Relaxed structures: Sr2Ir2CuSi3

Films of Sr2Ir2CuSi3 with (010) faces were cut to different thicknesses. Each has the bulk's composition, and bare surfaces. Indices refer to the conventional cell of the ordered crystal (Amm2). The in-plane lattice was held at the bulk's, and all atoms relaxed.

The (010) surface of Sr2Ir2CuSi3 (Amm2), 4.2 Å film, relaxed in r2SCAN:
16
Lattice="17.1404 0 0 0 4.157 0 0 0 15.0955" pbc="T T F"
Sr 8.021 0 5.733
Sr 12.576 2.079 6.109
Ir 5.709 2.079 6.498
Si 4.644 0 6.589
Ir 14.922 0 6.828
Si 15.984 2.079 6.879
Cu 2.294 0 7.26
Si 9.733 2.079 7.515
Si 1.163 2.079 7.58
Cu 10.864 0 7.836
Si 7.413 2.079 8.216
Ir 6.352 0 8.268
Si 13.214 0 8.506
Ir 14.279 2.079 8.597
Sr 4.006 2.079 8.986
Sr 16.591 0 9.363

The (010) surface of Sr2Ir2CuSi3 (Amm2), 4.2 Å film, relaxed in PBEsol:
16
Lattice="17.1037 0 0 0 4.1335 0 0 0 15.0955" pbc="T T F"
Sr 7.984 0 5.805
Sr 12.553 2.067 6.115
Ir 5.703 2.067 6.539
Si 4.617 0 6.615
Ir 14.884 0 6.794
Si 15.965 2.067 6.829
Cu 2.295 0 7.297
Si 9.723 2.067 7.531
Si 1.171 2.067 7.564
Cu 10.847 0 7.798
Ir 6.332 0 8.302
Si 7.413 2.067 8.266
Si 13.169 0 8.481
Ir 14.255 2.067 8.556
Sr 4.001 2.067 8.98
Sr 16.536 0 9.291

The (010) surface of Sr2Ir2CuSi3 (Amm2), 6.3 Å film, relaxed in r2SCAN:
24
Lattice="17.1404 0 0 0 4.157 0 0 0 17.1909" pbc="T T F"
Cu 2.332 0 6.26
Sr 8.208 0 6.342
Si 1.078 2.079 6.265
Si 15.781 2.079 6.324
Si 4.837 0 6.391
Sr 12.415 2.079 6.368
Ir 14.757 0 6.665
Ir 5.857 2.079 6.676
Sr 0.061 0 8.595
Ir 6.018 0 8.595
Cu 10.906 0 8.595
Si 13.436 0 8.595
Sr 3.384 2.079 8.595
Si 7.195 2.079 8.595
Si 9.772 2.079 8.595
Ir 14.633 2.079 8.595
Ir 14.757 0 10.526
Ir 5.857 2.079 10.515
Si 4.837 0 10.8
Sr 8.208 0 10.849
Sr 12.415 2.079 10.823
Cu 2.332 0 10.931
Si 1.078 2.079 10.926
Si 15.781 2.079 10.867

The (010) surface of Sr2Ir2CuSi3 (Amm2), 6.3 Å film, relaxed in PBEsol:
24
Lattice="17.1037 0 0 0 4.1335 0 0 0 17.1909" pbc="T T F"
Cu 2.333 0 6.316
Si 1.101 2.067 6.323
Si 15.757 2.067 6.344
Si 4.8 0 6.408
Sr 8.183 0 6.374
Sr 12.391 2.067 6.393
Ir 14.717 0 6.681
Ir 5.849 2.067 6.686
Sr 0.045 0 8.595
Ir 6.006 0 8.595
Cu 10.891 0 8.595
Si 13.367 0 8.595
Sr 3.393 2.067 8.595
Si 7.209 2.067 8.595
Si 9.75 2.067 8.595
Ir 14.593 2.067 8.595
Ir 14.717 0 10.51
Ir 5.849 2.067 10.505
Si 4.8 0 10.783
Sr 8.183 0 10.817
Sr 12.391 2.067 10.798
Si 15.757 2.067 10.847
Cu 2.333 0 10.875
Si 1.101 2.067 10.868

The (010) surface of Sr2Ir2CuSi3 (Amm2), 8.4 Å film, relaxed in r2SCAN:
32
Lattice="17.1404 0 0 0 4.157 0 0 0 19.2864" pbc="T T F"
Sr 8.071 0 6.12
Cu 2.292 0 6.331
Si 1.075 2.079 6.345
Sr 12.552 2.079 6.272
Si 4.755 0 6.375
Si 15.817 2.079 6.404
Ir 5.766 2.079 6.636
Ir 14.807 0 6.748
Si 9.774 2.079 8.104
Cu 10.913 0 8.261
Si 7.209 2.079 8.465
Ir 6.033 0 8.574
Si 13.442 0 8.631
Sr 3.385 2.079 8.592
Sr 0.081 0 8.71
Ir 14.653 2.079 8.694
Sr 8.651 0 10.576
Ir 6.083 2.079 10.592
Si 4.871 0 10.655
Ir 14.603 0 10.713
Sr 11.955 2.079 10.694
Si 15.78 2.079 10.822
Cu 2.343 0 11.026
Si 1.204 2.079 11.183
Ir 6.237 0 12.538
Ir 14.336 2.079 12.651
Si 13.325 0 12.911
Si 7.247 2.079 12.883
Si 9.645 2.079 12.941
Cu 10.862 0 12.955
Sr 3.981 2.079 13.014
Sr 16.641 0 13.167

The (010) surface of Sr2Ir2CuSi3 (Amm2), 8.4 Å film, relaxed in PBEsol:
32
Lattice="17.1037 0 0 0 4.1335 0 0 0 19.2864" pbc="T T F"
Sr 8.051 0 6.182
Sr 12.519 2.067 6.306
Cu 2.296 0 6.387
Si 4.726 0 6.432
Si 1.095 2.067 6.394
Si 15.797 2.067 6.438
Ir 5.762 2.067 6.672
Ir 14.766 0 6.76
Si 9.75 2.067 8.125
Cu 10.898 0 8.264
Si 7.223 2.067 8.496
Ir 6.02 0 8.601
Si 13.369 0 8.629
Sr 3.381 2.067 8.613
Sr 0.079 0 8.707
Ir 14.612 2.067 8.689
Sr 8.631 0 10.58
Ir 6.06 2.067 10.598
Si 4.817 0 10.657
Ir 14.571 0 10.685
Sr 11.933 2.067 10.673
Si 15.775 2.067 10.791
Cu 2.347 0 11.023
Si 1.198 2.067 11.161
Ir 6.214 0 12.526
Ir 14.313 2.067 12.614
Si 7.245 2.067 12.848
Cu 10.848 0 12.899
Si 13.277 0 12.855
Si 9.647 2.067 12.893
Sr 3.967 2.067 12.98
Sr 16.603 0 13.105

The (010) surface of Sr2Ir2CuSi3 (Amm2), 10.5 Å film, relaxed in r2SCAN:
40
Lattice="17.1404 0 0 0 4.157 0 0 0 21.3819" pbc="T T F"
Si 1.034 2.079 6.114
Cu 2.313 0 6.16
Sr 8.11 0 6.197
Sr 12.46 2.079 6.269
Si 15.743 2.079 6.316
Si 4.851 0 6.355
Ir 14.726 0 6.707
Ir 5.844 2.079 6.697
Cu 10.906 0 8.347
Si 9.755 2.079 8.265
Sr 3.407 2.079 8.415
Sr 0.064 0 8.458
Si 13.4 0 8.632
Si 7.227 2.079 8.58
Ir 6.044 0 8.654
Ir 14.609 2.079 8.65
Cu 2.345 0 10.691
Si 4.815 0 10.691
Sr 8.652 0 10.691
Ir 14.635 0 10.691
Si 1.201 2.079 10.691
Ir 6.073 2.079 10.691
Sr 11.994 2.079 10.691
Si 15.857 2.079 10.691
Ir 6.044 0 12.728
Si 13.4 0 12.75
Ir 14.609 2.079 12.732
Si 7.227 2.079 12.802
Sr 0.064 0 12.924
Cu 10.906 0 13.035
Sr 3.407 2.079 12.967
Si 9.755 2.079 13.117
Ir 14.726 0 14.675
Ir 5.844 2.079 14.685
Si 4.851 0 15.027
Sr 12.46 2.079 15.113
Si 15.743 2.079 15.065
Cu 2.313 0 15.222
Sr 8.11 0 15.185
Si 1.034 2.079 15.268

The (010) surface of Sr2Ir2CuSi3 (Amm2), 10.5 Å film, relaxed in PBEsol:
40
Lattice="17.1037 0 0 0 4.1335 0 0 0 21.3819" pbc="T T F"
Si 1.069 2.067 6.224
Cu 2.326 0 6.253
Sr 8.092 0 6.257
Sr 12.433 2.067 6.326
Si 4.815 0 6.415
Si 15.728 2.067 6.385
Ir 14.689 0 6.74
Ir 5.838 2.067 6.73
Si 9.73 2.067 8.289
Cu 10.886 0 8.361
Sr 0.049 0 8.496
Sr 3.416 2.067 8.466
Si 7.237 2.067 8.609
Ir 6.031 0 8.67
Si 13.332 0 8.654
Ir 14.568 2.067 8.668
Cu 2.335 0 10.691
Si 4.773 0 10.691
Sr 8.639 0 10.691
Ir 14.591 0 10.691
Si 1.204 2.067 10.691
Ir 6.052 2.067 10.691
Sr 11.952 2.067 10.691
Si 15.834 2.067 10.691
Ir 6.031 0 12.712
Si 13.332 0 12.728
Ir 14.568 2.067 12.714
Si 7.237 2.067 12.773
Sr 0.049 0 12.886
Sr 3.416 2.067 12.916
Cu 10.886 0 13.021
Si 9.73 2.067 13.093
Ir 14.689 0 14.641
Ir 5.838 2.067 14.652
Si 4.815 0 14.967
Si 15.728 2.067 14.997
Cu 2.326 0 15.129
Sr 8.092 0 15.124
Sr 12.433 2.067 15.056
Si 1.069 2.067 15.158
